Relaxed surfaces of Sc4GaAg2Al (P4/mmm)

Miller indices refer to the conventional cell with roughly a = 4.8 Å, c = 6.8 Å. A slab's termination, or an adsorbate's site, needn't be the most stable one. Unless it was free, the lattice is the bulk crystal's, which may come from another functional.

A (100) slab (6 Ag, 3 Al, 3 Ga and 12 Sc atoms), relaxed in r2SCAN with the first 8 atoms held:
24
Lattice="4.8089 0 0 0 6.8074 0 0 0 26.9222" pbc="T T F"
Ag 2.404 0 12.259
Sc 0 1.683 12.259
Al 2.404 3.404 12.259
Sc 0 5.124 12.259
Ga 0 0 14.663
Sc 2.404 1.683 14.663
Ag 0 3.404 14.663
Sc 2.404 5.124 14.663
Al 2.404 3.404 7.287
Sc 0 1.769 7.479
Sc 0 5.039 7.479
Ag 2.404 0 7.619
Ga 0 0 9.822
Sc 2.404 1.707 9.843
Sc 2.404 5.101 9.843
Ag 0 3.404 9.992
Ag 2.404 0 17.046
Sc 0 1.672 17.036
Sc 0 5.135 17.036
Al 2.404 3.404 17.13
Ag 0 3.404 19.209
Ga 0 0 19.528
Sc 2.404 1.624 19.495
Sc 2.404 5.184 19.495

A (101) slab (12 Ag, 6 Al, 6 Ga and 24 Sc atoms), relaxed in r2SCAN:
48
Lattice="8.3346 0 0 0 9.6178 0 0 0 26.6831" pbc="T T F"
Ag 7.06 7.167 7.789
Ag 2.729 0.053 7.895
Sc 8.221 0.1 8.521
Sc 4.295 2.486 8.523
Sc 0.002 4.699 8.54
Sc 4.226 7.177 8.532
Al 1.374 7.236 9.083
Al 1.494 2.367 9.237
Ga 5.496 0.029 9.264
Ga 5.6 4.825 9.295
Sc 6.972 2.388 10.325
Sc 2.766 4.863 10.273
Sc 6.981 7.263 10.437
Sc 2.767 9.534 10.51
Ag 4.149 2.394 11.402
Ag 8.307 4.811 11.502
Ag 4.237 7.141 11.528
Ag 8.309 0.052 11.559
Sc 5.525 0.006 12.309
Sc 1.429 2.436 12.3
Sc 5.552 4.752 12.289
Sc 1.407 7.2 12.323
Al 6.99 2.376 13.317
Ga 2.812 4.823 13.269
Ga 2.759 0.014 13.414
Al 6.916 7.185 13.366
Sc 4.163 2.391 14.36
Sc 0.045 4.815 14.374
Sc 4.142 7.245 14.383
Sc 0.019 9.561 14.394
Ag 5.596 4.861 15.124
Ag 5.598 0.002 15.181
Ag 1.334 2.332 15.155
Ag 1.422 7.203 15.282
Sc 6.925 2.454 16.246
Sc 2.804 4.725 16.174
Sc 2.805 0.055 16.411
Sc 6.933 7.197 16.358
Ga 8.306 0.016 17.388
Ga 0.075 4.838 17.419
Al 4.076 7.176 17.446
Al 4.196 2.427 17.6
Sc 5.569 9.508 18.143
Sc 1.345 2.368 18.151
Sc 5.685 4.909 18.162
Sc 1.275 7.294 18.16
Ag 2.841 4.862 18.788
Ag 6.845 2.359 18.894

A (112) slab (10 Ag, 5 Al, 5 Ga and 20 Sc atoms), relaxed in r2SCAN:
40
Lattice="6.8008 0 0 0 9.6224 0 0 0 24.5492" pbc="T T F"
Al 3.4 2.416 7.303
Ga 3.4 7.207 7.442
Sc 1.753 4.842 7.483
Sc 5.048 4.842 7.483
Sc 1.79 9.593 7.46
Sc 5.011 9.593 7.46
Ag 0 2.377 7.685
Ag 0 7.245 7.672
Al 0 0.017 9.8
Ga 0 4.798 9.82
Sc 1.737 2.421 9.872
Sc 5.064 2.421 9.872
Ag 3.4 4.87 9.948
Sc 1.691 7.207 9.882
Sc 5.109 7.207 9.882
Ag 3.4 9.564 9.974
Sc 1.666 0.027 12.288
Sc 5.134 0.027 12.288
Ag 0 2.413 12.275
Ga 3.4 2.413 12.275
Sc 1.666 4.799 12.261
Sc 5.134 4.799 12.261
Ag 0 7.224 12.275
Al 3.4 7.224 12.275
Ag 3.4 4.883 14.575
Ag 3.4 9.578 14.601
Ga 0 0.027 14.729
Sc 1.737 2.405 14.678
Sc 5.064 2.405 14.678
Al 0 4.808 14.75
Sc 1.691 7.241 14.668
Sc 5.109 7.241 14.668
Ag 0 2.449 16.864
Ag 0 7.203 16.877
Sc 1.79 4.855 17.089
Sc 5.011 4.855 17.089
Ga 3.4 7.241 17.107
Sc 1.753 9.606 17.066
Sc 5.048 9.606 17.066
Al 3.4 2.41 17.246

A (201) slab (10 Ag, 5 Al, 5 Ga and 20 Sc atoms), relaxed in r2SCAN with the first 14 atoms held:
40
Lattice="4.8089 0 0 0 14.439 0 0 0 26.2359" pbc="T T F"
Ag 0 1.608 11.411
Al 2.404 8.827 11.411
Sc 2.404 3.23 11.984
Sc 0 10.45 11.984
Ga 0 4.817 12.545
Ag 2.404 12.037 12.545
Sc 2.404 6.404 13.105
Sc 0 13.623 13.105
Al 2.404 0.807 13.678
Ag 0 8.027 13.678
Sc 0 2.43 14.252
Sc 2.404 9.649 14.252
Ag 2.404 4.016 14.812
Ga 0 11.236 14.812
Sc 2.404 4.889 7.594
Ga 0 6.422 7.997
Ag 2.404 13.797 8.286
Sc 0 0.863 8.596
Sc 2.404 7.934 8.553
Al 2.404 2.4 9.007
Ag 0 9.492 9.369
Sc 0 3.984 9.669
Sc 2.404 11.236 9.702
Ga 0 12.815 10.11
Ag 2.404 5.603 10.373
Sc 0 7.17 10.882
Sc 2.404 14.43 10.861
Sc 0 5.61 15.321
Sc 2.404 12.841 15.368
Ag 0 0.034 15.778
Al 2.404 7.242 16.221
Sc 2.404 1.618 16.549
Sc 0 8.899 16.49
Ag 2.404 10.533 16.951
Ga 0 3.228 17.173
Sc 2.404 4.654 17.642
Sc 0 12.146 17.637
Ag 0 6.338 17.834
Al 2.404 13.636 18.322
Sc 0 0.825 18.6
